Relaxed structures: amorphous SiO2/HfO2 with an oxide layer of 75% V and 25% Ag

Each slab has the added oxide between SiO2 below and HfO2 above. Learned potentials melted, quenched and relaxed it. DFT then relaxed only its middle, for up to 12 steps.

A slab (Ag2Hf24O112Si24V6), relaxed in r2SCAN:
168
Lattice="10.5 0 0 0 10.5 0 0 0 30" pbc="T T F"
O 7.792 6.409 5.465
O 9.318 0.576 5.578
O 6.5 4.325 5.618
O 5.131 6.697 5.573
O 0.735 9.336 5.602
O 4.4 3.028 5.655
O 9.634 3.344 5.749
O 1.735 3.892 5.84
O 7.236 1.981 5.903
O 2.828 7.731 5.862
Si 6.416 5.857 6.039
O 10.344 5.91 5.956
Si 8.843 1.992 6.239
Si 5.953 2.95 6.22
O 9.013 8.357 6.218
Si 9.833 9.723 6.315
Si 0.259 4.372 6.359
Si 9.035 6.769 6.42
Si 2.049 9.017 6.46
Si 3.193 3.701 6.568
O 2.794 10.474 6.567
Si 3.943 6.858 6.675
O 3.531 5.275 7.049
O 3.059 2.506 7.69
O 6.294 5.914 7.669
O 9.304 1.963 7.807
O 5.747 2.725 7.809
Si 2.815 0.906 7.92
O 4.352 7.884 7.912
O 1.593 8.544 7.942
O 9.842 10.011 7.915
O 0.318 4.396 7.986
O 8.743 6.346 7.993
Si 10.226 0.905 8.642
O 1.346 0.961 8.611
O 3.918 0.04 8.805
Si 7.461 5.685 8.771
O 7.516 4.09 9.088
Si 4.299 8.963 9.166
Si 6.273 3.048 9.288
Si 0.639 5.038 9.424
O 1.552 6.373 9.354
Si 1.639 7.986 9.446
O 5.714 8.955 9.958
O 6.818 1.763 10.111
O 5 3.624 10.136
O 3.068 8.415 10.097
O 9.773 1.054 10.156
O 7.01 6.353 10.157
O 1.396 3.885 10.271
O 9.832 5.48 10.312
O 0.419 8.654 10.254
O 8.32 8.893 10.867
Si 6.724 8.979 11.244
Si 9.839 8.768 11.447
Si 6.853 1.479 11.72
Si 9.875 1.196 11.75
Si 4.777 3.729 11.757
Si 6.783 6.134 11.761
Si 1.475 3.618 11.873
Si 9.774 5.779 11.919
O 6.484 10.414 11.988
O 0.653 2.178 12.12
O 3.146 3.636 12.127
O 5.54 5.143 12.129
O 8.402 1.727 12.238
O 6.446 7.678 12.211
O 8.209 5.548 12.348
O 10.047 7.366 12.287
O 10.152 10.155 12.292
O 5.703 2.48 12.373
O 0.492 4.822 12.532
Ag 1.924 0.747 14.086
O 2.783 9.201 14.089
O 1.681 2.946 14.408
O 4.684 4.33 14.779
O 7.465 3.91 14.911
O 4.508 7.293 15.25
V 3.769 8.891 15.363
O 7.764 0.219 15.514
O 4.898 10.199 15.495
V 6.061 3.604 15.586
Ag 0.814 7.318 15.599
V 1.577 3.72 15.838
O 2.095 5.441 15.753
O 0.591 0.258 15.946
Hf 4.084 5.641 16.2
V 6.48 0.018 16.426
O 5.931 2.056 16.39
O 0.122 3.378 16.613
O 9.644 8.518 16.606
O 2.701 8.683 16.729
O 2.885 3.124 16.882
O 6.663 8.894 16.97
O 5.729 4.531 17.102
V 10.174 10.154 17.105
O 9.299 0.917 17.932
O 4.019 6.408 18.139
O 6.677 0.682 18.192
O 4.149 1.348 18.386
O 1.266 1.595 18.394
O 9.752 5.219 18.397
O 1.073 6.881 18.415
Hf 9.579 7.444 18.375
Hf 5.988 2.767 18.514
O 7.723 6.633 18.49
O 0.638 9.437 18.541
V 2.84 2.533 18.588
Hf 10.038 3.004 18.583
O 8.002 3.148 18.718
Hf 2.707 8.088 18.686
O 4.594 8.951 18.737
Hf 6.531 8.274 18.913
O 4.053 3.684 19.195
O 1.556 3.849 19.161
O 8.469 9.092 19.157
Hf 7.917 0.455 19.801
O 6.236 4.402 19.899
Hf 8.137 5.1 19.879
Hf 4.566 5.559 19.945
Hf 4.551 0.069 19.991
Hf 1.117 0.344 19.987
Hf 0.805 5.497 19.952
O 2.666 9.522 20.158
O 9.775 1.351 20.349
O 2.726 1.584 20.418
O 6.117 1.684 20.361
O 2.715 6.616 20.38
O 9.691 6.837 20.411
O 5.977 6.929 20.388
O 6.345 9.669 20.389
O 9.792 4.051 20.463
O 0.949 0.41 22.059
O 4.446 0.411 22.059
O 7.947 0.412 22.061
O 0.949 5.662 22.051
O 4.45 5.663 22.051
O 7.951 5.662 22.053
O 0.949 2.937 22.249
O 4.446 2.937 22.247
O 7.948 2.938 22.249
O 0.949 8.189 22.249
O 4.454 8.19 22.248
O 7.952 8.191 22.245
Hf 2.697 1.82 22.541
Hf 6.197 1.823 22.539
Hf 9.697 1.822 22.54
Hf 2.701 7.074 22.532
Hf 6.202 7.074 22.532
Hf 9.699 7.073 22.535
Hf 0.95 4.41 23.637
Hf 4.448 4.41 23.635
Hf 7.949 4.41 23.637
Hf 0.95 9.657 23.643
Hf 4.452 9.657 23.642
Hf 7.951 9.658 23.643
O 2.697 0.45 24.017
O 6.194 0.454 24.015
O 9.701 0.453 24.015
O 2.698 5.702 24.004
O 6.199 5.705 24.006
O 9.702 5.703 24.009
O 2.7 3.26 24.066
O 6.197 3.264 24.061
O 9.698 3.262 24.064
O 2.702 8.508 24.062
O 6.204 8.511 24.064
O 9.697 8.509 24.067

A slab (Ag2Hf24O112Si24V6), relaxed in r2SCAN:
168
Lattice="10.5 0 0 0 10.5 0 0 0 30" pbc="T T F"
O 3.676 7.601 5.356
O 3.082 10.198 5.49
O 2.661 4.949 5.646
O 5.307 5.463 5.571
O 2.122 2.226 5.653
O 0.123 4.007 5.848
O 5.762 9.239 5.863
Si 3.829 6.07 5.953
Si 4.127 9.036 6.035
O 0.396 0.261 6.081
O 7.866 4.524 6.105
O 7.292 7.121 6.096
Si 1.979 0.696 6.229
O 8.884 2.026 6.206
Si 1.704 3.715 6.209
O 8.358 9.813 6.16
Si 9.169 3.607 6.53
Si 6.698 5.622 6.452
Si 7.172 8.71 6.529
Si 9.377 0.523 6.658
O 3.804 6.419 7.536
O 4.008 9.13 7.652
O 2.336 0.606 7.823
O 1.901 3.538 7.812
O 6.119 5.39 8.004
O 9.402 3.874 8.115
O 7.287 8.563 8.163
O 9.405 0.626 8.285
O 8.967 6.445 8.399
Si 3.455 10.267 8.647
Si 4.685 5.792 8.727
Si 9.754 5.168 9.02
O 0.86 5.498 9.072
Si 8.414 7.812 9.073
O 9.759 8.715 9.148
O 4.608 0.813 9.17
Si 2.066 4.362 9.171
O 3.684 4.59 9.226
Si 9.614 10.255 9.63
O 2.866 9.547 9.976
O 4.756 6.617 10.148
O 9.208 5.076 10.516
O 7.684 7.676 10.485
O 0.31 0.138 10.636
Si 5.313 0.693 10.648
O 1.698 3.608 10.567
O 8.316 10.282 10.607
O 5.915 9.685 10.707
O 6.355 1.877 11.02
Si 7.331 9.114 11.167
O 2.403 5.978 11.46
Si 3.911 6.63 11.58
Si 3.181 9.605 11.569
O 4.137 0.45 11.804
Si 1.734 4.533 11.915
O 3.822 8.188 12.021
Si 9.176 5.006 12.122
Si 0.339 10.094 12.19
O 8.011 3.861 12.31
Si 6.854 2.714 12.375
O 10.09 8.665 12.399
O 0.235 4.641 12.545
O 1.906 9.869 12.503
O 7.499 8.766 12.714
O 5.445 3.334 12.826
O 4.607 5.774 12.789
O 8.825 6.395 12.896
O 2.783 3.876 12.96
O 10.212 0.733 13.134
Si 8.854 8.001 13.261
O 7.413 1.603 13.422
Si 4.299 4.295 13.425
Ag 4.826 0.336 14.182
V 9.034 1.463 14.245
O 9.574 2.905 14.669
O 8.918 8.44 14.799
O 4.33 3.972 15.009
O 6.376 9.607 15.079
O 8.9 0.515 15.644
Ag 0.4 4.674 15.573
O 3.241 1.042 15.679
O 2.076 6.375 15.787
V 7.678 9.231 15.948
V 3.451 2.773 16.046
O 9.167 5.817 16.176
O 1.97 3.335 16.326
O 7.284 7.728 16.73
V 2.03 7.471 16.984
O 3.276 8.743 17.004
O 0.518 8.191 17.13
O 7.599 2.478 17.244
V 8.24 6.368 17.391
O 7.549 10.261 17.399
O 4.181 2.443 17.564
Hf 3.156 0.245 17.656
V 8.575 1.214 17.68
O 10.213 1.794 17.703
O 7.214 5.158 17.907
O 2.19 6.9 18.715
O 9.239 6.847 18.79
O 4.621 10.183 18.812
O 2.253 1.554 18.965
O 9.452 9.705 19.002
Hf 7.148 3.447 19.131
O 1.978 9.561 19.087
O 2.043 4.117 19.203
O 9.21 4.119 19.192
O 5.493 7.353 19.221
Hf 0.363 2.973 19.337
O 5.307 4.448 19.293
Hf 0.237 8.256 19.252
Hf 3.807 8.173 19.4
O 8.31 1.599 19.468
Hf 3.87 2.995 19.658
O 5.774 2.011 19.756
Hf 9.081 0.148 20.672
Hf 1.985 0.348 20.714
Hf 5.397 0.296 20.672
O 0.262 1.49 20.69
Hf 2.02 5.542 20.696
Hf 9.05 5.628 20.666
Hf 5.641 5.925 20.664
O 0.35 6.774 20.711
O 7.444 6.721 20.932
O 3.654 6.777 20.881
O 3.675 1.49 21.048
O 7.338 4.19 21.043
O 0.317 9.44 21.142
O 3.787 9.43 21.106
O 7.21 9.936 21.078
O 0.332 4.216 21.155
O 3.648 4.232 21.226
O 2.019 0.15 22.803
O 5.519 0.153 22.797
O 9.01 0.152 22.799
O 2.021 5.402 22.807
O 5.524 5.404 22.809
O 9.013 5.403 22.811
O 2.024 2.873 22.996
O 5.521 2.876 23.001
O 9.019 2.876 22.999
O 2.023 8.123 22.998
O 5.525 8.122 23.002
O 9.021 8.122 22.998
Hf 0.272 3.989 23.288
Hf 3.772 3.989 23.289
Hf 7.27 3.993 23.292
Hf 0.271 9.238 23.284
Hf 3.774 9.237 23.282
Hf 7.272 9.239 23.283
Hf 2.022 1.4 24.386
Hf 5.52 1.399 24.386
Hf 9.018 1.402 24.385
Hf 2.023 6.652 24.39
Hf 5.524 6.652 24.395
Hf 9.021 6.653 24.395
O 0.264 0.105 24.755
O 3.774 0.103 24.756
O 7.267 0.106 24.757
O 0.273 2.546 24.808
O 3.769 2.545 24.815
O 7.27 2.548 24.815
O 0.273 5.356 24.762
O 3.772 5.355 24.764
O 7.269 5.356 24.773
O 0.272 7.798 24.813
O 3.773 7.797 24.813
O 7.275 7.801 24.817

A slab (Ag2Hf24O112Si24V6), relaxed in r2SCAN:
168
Lattice="10.5 0 0 0 10.5 0 0 0 30" pbc="T T F"
O 2.317 4.683 5.355
O 4.77 3.497 5.548
O 10.159 4.002 5.517
O 4.715 6.122 5.626
O 7.372 3.883 5.907
Si 3.841 4.795 5.947
O 1.594 2.268 6.129
Si 1.159 3.825 6.144
O 6.919 7.622 6.159
O 6.469 1.469 6.381
Si 6.066 3.047 6.432
O 2.811 0.039 6.501
Si 8.874 3.632 6.469
O 8.157 9.908 6.502
Si 5.41 7.195 6.636
O 4.389 8.449 6.704
O 8.982 2.022 6.762
O 9.612 7.793 6.916
Si 8.081 8.376 7.043
Si 7.846 0.887 7.058
Si 2.26 1.358 7.278
Si 3.17 9.232 7.394
O 3.602 4.779 7.547
O 1.856 8.238 7.561
O 1.033 4.197 7.73
O 8.996 4.578 7.792
O 5.712 3.369 8.003
Si 0.318 7.854 8.037
O 3.384 2.216 8.09
O 5.585 6.609 8.151
O 1.217 0.791 8.38
Si 4.162 3.597 8.489
O 7.768 0.681 8.644
Si 10.361 4.846 8.644
O 7.567 8.204 8.602
O 0.245 6.421 8.81
O 3.718 9.927 8.771
O 10.392 9.069 9.013
Si 6.324 7.456 9.352
Si 0.542 0.02 9.601
O 3.789 4.069 9.951
O 5.618 8.742 9.997
Si 8.231 0.962 10.146
O 10.226 4.132 10.092
O 9.85 0.864 10.207
Si 4.171 9.342 10.235
O 8.005 2.565 10.398
O 6.318 6.411 10.614
O 1.687 0.216 10.786
O 3.348 8.05 10.893
Si 9.016 3.618 11.047
O 7.573 10.466 11.135
O 4.192 0.137 11.232
O 8.108 4.882 11.427
Si 3.843 4.031 11.543
Si 6.601 5.281 11.736
Si 2.83 0.88 11.759
O 3.145 2.539 11.931
O 5.447 4.125 11.861
O 3.229 5.518 12.077
Si 3.348 7.174 12.28
O 9.596 3.074 12.458
Ag 6.681 0.163 12.883
O 2.469 0.195 13.2
O 4.67 7.516 13.199
O 2.207 7.9 13.202
O 7.243 8.313 13.246
O 6.66 5.777 13.314
Si 1.922 9.339 13.915
Si 9.35 2.923 14.028
V 6.251 7.325 13.963
O 0.312 9.347 14.113
O 10.029 1.5 14.443
O 5.597 0.069 14.557
O 7.87 3.042 14.685
O 10.368 4.004 14.783
O 8.247 10.015 15
V 9.779 10.401 15.091
O 2.615 9.457 15.401
O 4.215 2.081 15.527
O 6.492 7.363 15.795
V 5.216 0.776 15.943
O 2.805 5.088 16.331
O 8.147 5.271 16.348
V 0.233 3.539 16.425
O 1.625 2.605 16.585
Hf 7.419 3.349 16.647
O 1.04 7.471 16.622
Si 3.238 9.129 16.831
O 10.258 10.3 16.766
O 9.369 2.693 16.922
V 7.729 6.794 16.913
O 3.623 7.547 16.939
O 6.505 1.492 16.997
O 9.002 7.822 16.983
O 4.627 9.949 17.014
Hf 3.57 3.237 17.085
V 2.254 6.455 17.159
O 5.478 4.14 17.387
O 0.388 4.903 17.494
Hf 0.173 8.896 18.034
O 2.28 9.479 18.13
O 4.06 1.775 18.386
Ag 5.953 8.497 18.619
O 7.656 3.551 18.719
O 7.393 6.381 18.662
O 2.739 3.833 18.869
O 1.991 6.439 18.913
O 7.47 10.192 18.913
Hf 5.915 1.05 19.089
Hf 5.958 4.85 19.32
O 4.886 6.678 19.275
Hf 0.842 4.484 19.44
O 9.574 8.028 19.526
O 10.393 2.799 19.747
O 0.198 10.193 19.654
O 4.636 10.267 19.932
O 5.592 2.753 20.114
Hf 2.681 10.167 20.136
Hf 8.646 3.257 20.447
O 9.784 5.21 20.425
Hf 8.764 10.01 20.393
Hf 3.634 3.033 20.49
Hf 3.356 6.505 20.494
Hf 8.462 6.715 20.465
O 7.809 1.383 20.834
O 4.55 4.84 20.793
O 2.361 1.468 20.947
O 7.308 4.953 20.941
O 2.427 8.363 20.926
O 2.078 4.88 21.032
O 7.547 8.446 21.049
O 3.425 3.17 22.622
O 8.676 3.167 22.625
O 3.421 6.677 22.619
O 8.673 6.666 22.624
O 3.427 10.168 22.617
O 8.678 10.161 22.625
O 0.9 3.17 22.813
O 6.152 3.168 22.819
O 0.896 6.67 22.813
O 6.148 6.668 22.816
O 0.901 10.169 22.812
O 6.153 10.168 22.818
Hf 2.018 1.419 23.103
Hf 7.268 1.417 23.111
Hf 2.014 4.921 23.104
Hf 7.265 4.92 23.11
Hf 2.017 8.419 23.101
Hf 7.266 8.418 23.109
Hf 4.68 3.167 24.206
Hf 9.932 3.167 24.206
Hf 4.677 6.669 24.204
Hf 9.93 6.668 24.205
Hf 4.68 10.166 24.203
Hf 9.935 10.165 24.205
O 0.581 1.417 24.626
O 3.389 1.42 24.574
O 5.829 1.417 24.631
O 8.641 1.419 24.58
O 0.579 4.918 24.628
O 3.385 4.923 24.575
O 5.826 4.918 24.632
O 8.639 4.92 24.579
O 0.581 8.418 24.628
O 3.388 8.424 24.575
O 5.828 8.416 24.631
O 8.639 8.417 24.582

A slab (Ag2Hf24O112Si24V6), relaxed in r2SCAN:
168
Lattice="10.5 0 0 0 10.5 0 0 0 30" pbc="T T F"
O 1.498 8.148 5.328
O 9.318 9.075 5.43
O 4.139 8.991 5.457
O 3.448 6.298 5.748
O 6.758 9.815 5.697
Si 2.994 7.885 5.931
Si 0.307 8.926 6.119
O 0.81 10.486 6.222
Si 5.265 9.789 6.383
Si 8.231 9.89 6.356
O 5.073 0.924 6.558
O 8.931 0.849 6.747
O 4.364 3.748 6.788
O 0.397 2.699 7
Si 3.603 5.219 7.008
Si 0.012 1.104 7.11
Si 4.455 2.186 7.395
O 2.082 4.79 7.439
O 2.825 8.132 7.538
O 10.45 8.149 7.537
O 2.952 1.601 7.593
O 5.263 8.869 7.761
O 8.076 9.159 7.789
Si 1.056 3.74 8.109
O 4.382 6.175 8.116
O 8.307 6.559 8.208
Si 4.171 7.804 8.397
Si 9.045 8.014 8.367
O 0.596 0.721 8.608
O 5.297 2.321 8.794
Si 2.056 1.378 8.927
O 6.665 4.502 8.909
O 10.365 4.466 8.915
O 1.81 2.939 9.322
Si 7.568 5.737 9.413
Si 6.228 3.167 9.79
O 9.251 8.382 9.933
O 3.958 8.151 9.962
O 2.753 0.654 10.169
O 6.615 6.75 10.271
O 7.337 2.149 10.361
Si 9.94 4.291 10.442
O 8.608 5.203 10.548
O 9.739 2.757 10.837
O 5.222 3.867 10.89
O 8.66 0.159 11.34
O 0.614 4.986 11.301
Si 8.992 9.069 11.388
Si 3.869 8.426 11.545
Si 8.544 1.901 11.62
Si 3.017 0.796 11.764
Si 6.686 7.075 11.85
O 3.924 9.969 12.042
O 2.457 7.885 12.135
O 7.731 8.275 12.104
O 3.827 2.111 12.2
Si 4.31 3.648 12.194
O 5.145 7.622 12.231
O 10.316 8.488 12.235
O 3.074 4.719 12.323
O 7.652 3.066 12.537
O 1.617 0.857 12.582
Si 1.472 4.801 12.634
O 6.981 5.782 12.811
O 9.564 1.635 13.039
Si 1.073 7.806 12.978
O 1.099 3.394 13.344
Si 0.591 1.83 13.408
Si 6.906 4.196 13.367
O 5.272 3.971 13.464
O 1.082 6.206 13.456
Ag 4.776 6.662 14.256
O 1.173 8.715 14.374
O 7.419 4.101 14.889
O 0.745 1.361 15.024
O 3.526 2.594 15.547
O 10.287 3.767 15.649
O 6.071 1.704 16.011
V 0.648 8.821 16.04
O 6.223 6.495 16.059
O 3.99 8.159 16.061
V 0 2.247 16.345
O 0.28 7.193 16.34
Hf 7.33 3.146 16.585
Ag 3.985 5.781 16.647
O 9.795 9.62 16.604
O 4.075 0.257 16.729
V 4.51 2.099 16.666
O 8.905 1.81 16.754
Hf 0.145 5.318 16.885
O 2.019 4.818 17.02
O 5.404 3.822 17.109
O 8.496 5.109 17.065
V 7.348 6.422 17.238
O 1.846 9.287 17.212
V 3.806 9.175 17.314
O 8.136 7.887 17.497
O 0.846 2.575 17.799
O 5.476 8.919 18.197
O 3.796 2.564 18.576
O 6.553 5.818 18.737
Hf 8.997 9.436 18.653
O 7.138 2.922 18.781
O 3.197 7.852 18.754
Hf 2.052 3.991 18.93
O 0.298 5.177 18.889
O 0.148 0.099 18.975
O 7.283 0.109 18.994
O 3.717 5.163 19.083
O 3.383 10.36 19.106
Hf 5.409 3.906 19.195
O 10.338 8.044 19.345
Hf 1.718 9.205 19.459
V 6.076 9.267 19.713
O 7.639 8.369 19.98
Hf 3.591 1.326 20.376
Hf 7.386 1.618 20.421
O 1.872 2.496 20.358
Hf 3.583 6.678 20.427
Hf 0.24 6.427 20.502
Hf 0.09 1.391 20.552
O 5.387 2.436 20.624
O 9.082 2.626 20.557
Hf 7.053 6.516 20.581
O 5.334 7.827 20.601
O 1.92 5.216 20.88
O 8.87 5.714 20.937
O 1.878 7.745 20.876
O 5.448 10.435 20.881
O 1.83 0.027 21.038
O 8.939 0.075 20.961
O 5.469 5.231 20.968
O 0.159 1.21 22.623
O 3.644 1.202 22.617
O 7.164 1.204 22.622
O 0.161 6.459 22.618
O 3.661 6.455 22.621
O 7.142 6.458 22.622
O 0.155 3.936 22.82
O 3.654 3.926 22.804
O 7.149 3.932 22.81
O 0.159 9.182 22.81
O 3.657 9.178 22.812
O 7.161 9.182 22.82
Hf 1.907 5.049 23.101
Hf 8.902 5.047 23.103
Hf 5.399 5.051 23.105
Hf 1.908 10.3 23.103
Hf 5.407 10.293 23.102
Hf 8.911 10.301 23.109
Hf 0.155 2.463 24.206
Hf 3.651 2.462 24.198
Hf 7.152 2.465 24.201
Hf 0.159 7.715 24.201
Hf 3.656 7.712 24.205
Hf 7.156 7.711 24.207
O 1.903 1.171 24.578
O 5.402 1.171 24.565
O 8.909 1.173 24.58
O 1.909 3.614 24.629
O 5.399 3.612 24.629
O 8.898 3.612 24.628
O 1.909 6.422 24.572
O 5.402 6.42 24.583
O 8.904 6.422 24.569
O 1.907 8.864 24.631
O 5.406 8.862 24.632
O 8.911 8.862 24.632

A slab (Ag2Hf24O112Si24V6), relaxed in r2SCAN:
168
Lattice="10.5 0 0 0 10.5 0 0 0 30" pbc="T T F"
O 9.98 6.447 5.29
O 8.835 9.25 5.311
O 1.002 4.284 5.636
O 8.344 1.584 5.717
Si 9.176 7.733 5.928
O 8.813 4.104 6.032
O 4.013 0.08 6.092
O 3.7 4.014 6.054
Si 10.143 5.045 6.13
O 7.734 7.048 6.121
O 5.351 8.254 6.084
Si 8.335 0.041 6.24
O 2.123 1.965 6.157
O 6.27 3.27 6.302
Si 2.203 3.553 6.462
O 1.362 9.98 6.516
Si 7.845 2.907 6.553
O 6.756 10.362 6.579
Si 2.582 0.539 6.744
O 5.545 5.747 6.672
Si 5.262 9.753 6.708
Si 6.294 7.138 6.802
Si 5.084 4.227 6.87
O 10.095 8.07 7.225
O 9.394 0.018 7.495
Si 0.196 9.522 7.581
O 10.331 5.324 7.733
O 1.98 3.914 8.05
O 7.871 2.614 8.168
O 2.798 0.661 8.343
O 6.611 7.559 8.349
O 4.989 9.603 8.295
O 4.756 4.007 8.439
Si 0.583 4.335 8.779
O 10.26 2.956 8.952
O 0.914 9.46 9.029
Si 5.197 8.374 9.289
Si 8.726 3.056 9.438
Si 2.488 9.921 9.454
O 3.451 8.566 9.605
O 8.473 4.636 9.734
Si 4.893 4.292 9.995
O 0.925 4.932 10.25
O 6.047 5.347 10.365
O 3.52 4.968 10.458
O 5.22 2.897 10.738
O 8.38 2.192 10.755
O 5.754 8.275 10.76
O 2.24 0.134 10.899
Si 7.574 5.305 10.901
Ag 9.975 9.641 11.009
O 2.2 2.782 11.138
Si 2.175 4.412 11.149
O 7.971 6.813 11.235
Si 7.07 8.083 11.732
O 7.912 9.419 11.68
Si 2.479 1.384 11.928
O 7.743 4.313 12.178
Si 5.098 2.493 12.309
Si 7.995 2.712 12.266
O 4.032 1.284 12.412
O 2.224 4.987 12.654
O 6.59 2.04 12.77
O 4.54 3.759 13.123
O 1.524 1.394 13.226
O 9.209 2.339 13.246
O 6.518 7.763 13.232
O 10.001 10.218 13.397
O 4.392 6.342 13.546
Si 3.559 4.969 13.598
Ag 7.519 10.203 13.669
V 10.387 1.183 13.949
Si 5.739 6.834 14.327
O 6.623 5.505 14.707
O 3.083 4.73 15.101
O 9.29 5.797 15.058
O 7.395 0.373 15.618
O 10.164 1.171 15.63
O 0.758 3.455 15.659
O 5.445 7.607 15.699
O 3.097 2.209 15.769
V 8.017 5.193 15.767
Si 2.309 3.659 16.001
O 8.297 3.491 16.198
O 2.13 9.908 16.244
O 9.456 9.046 16.466
V 2.834 0.845 16.833
V 8.107 10.08 16.85
Hf 9.949 2.831 17.029
O 1.614 7.069 17.124
O 7.678 6.157 17.234
Hf 0.759 8.756 17.311
O 2.329 4.183 17.528
O 6.889 9.192 17.601
Hf 5.699 7.425 17.684
O 4.2 0.543 17.75
O 1.575 1.515 17.815
O 10.005 4.817 17.839
O 4.988 5.494 17.799
O 8.85 0.879 17.956
Hf 1.346 5.639 18.422
O 4.19 8.111 18.789
O 10.103 7.625 18.887
O 4.202 2.982 19.003
Hf 8.744 6.121 19.023
O 1.27 9.515 19.082
O 10.139 2.466 19.23
V 4.333 4.695 19.152
O 6.991 7.19 19.355
O 6.977 1.953 19.456
Hf 4.859 1.165 19.709
O 2.965 5.545 19.696
Hf 1.303 1.054 19.787
V 8.558 1.093 19.754
O 7.929 10.115 20.093
O 0.301 5.434 20.202
O 8.367 4.625 20.326
O 3.117 0.314 20.355
O 5.551 4.874 20.356
O 5.461 9.89 20.433
O 10.187 0.174 20.58
Hf 3.615 8.717 20.583
Hf 10.495 8.639 20.697
Hf 6.805 3.458 20.93
Hf 10.266 3.701 20.898
Hf 6.822 8.467 20.881
O 1.383 2.446 21.22
O 1.756 7.936 21.238
O 8.631 2.262 21.319
O 8.752 7.674 21.282
O 5.266 2.191 21.373
O 5.096 7.569 21.391
O 3.403 3.568 22.984
O 6.907 3.572 22.986
O 10.404 3.569 22.981
O 3.418 8.822 22.992
O 6.914 8.823 22.997
O 10.409 8.819 22.993
O 3.409 1.046 23.182
O 6.91 1.049 23.188
O 10.409 1.045 23.175
O 3.409 6.298 23.179
O 6.909 6.299 23.186
O 10.409 6.298 23.18
Hf 1.658 2.163 23.466
Hf 5.158 2.164 23.473
Hf 8.661 2.164 23.469
Hf 1.66 7.414 23.474
Hf 5.161 7.415 23.478
Hf 8.661 7.418 23.479
Hf 3.405 4.828 24.566
Hf 6.908 4.829 24.57
Hf 10.407 4.827 24.564
Hf 3.41 10.08 24.573
Hf 6.911 10.081 24.578
Hf 10.411 10.082 24.571
O 1.656 3.539 24.934
O 5.156 3.538 24.94
O 8.658 3.54 24.938
O 1.663 8.79 24.943
O 5.161 8.791 24.948
O 1.657 0.732 24.997
O 5.157 0.731 25.002
O 8.664 0.732 24.999
O 1.658 5.978 24.995
O 5.155 5.978 25.001
O 8.66 5.979 24.999
O 8.661 8.791 24.951
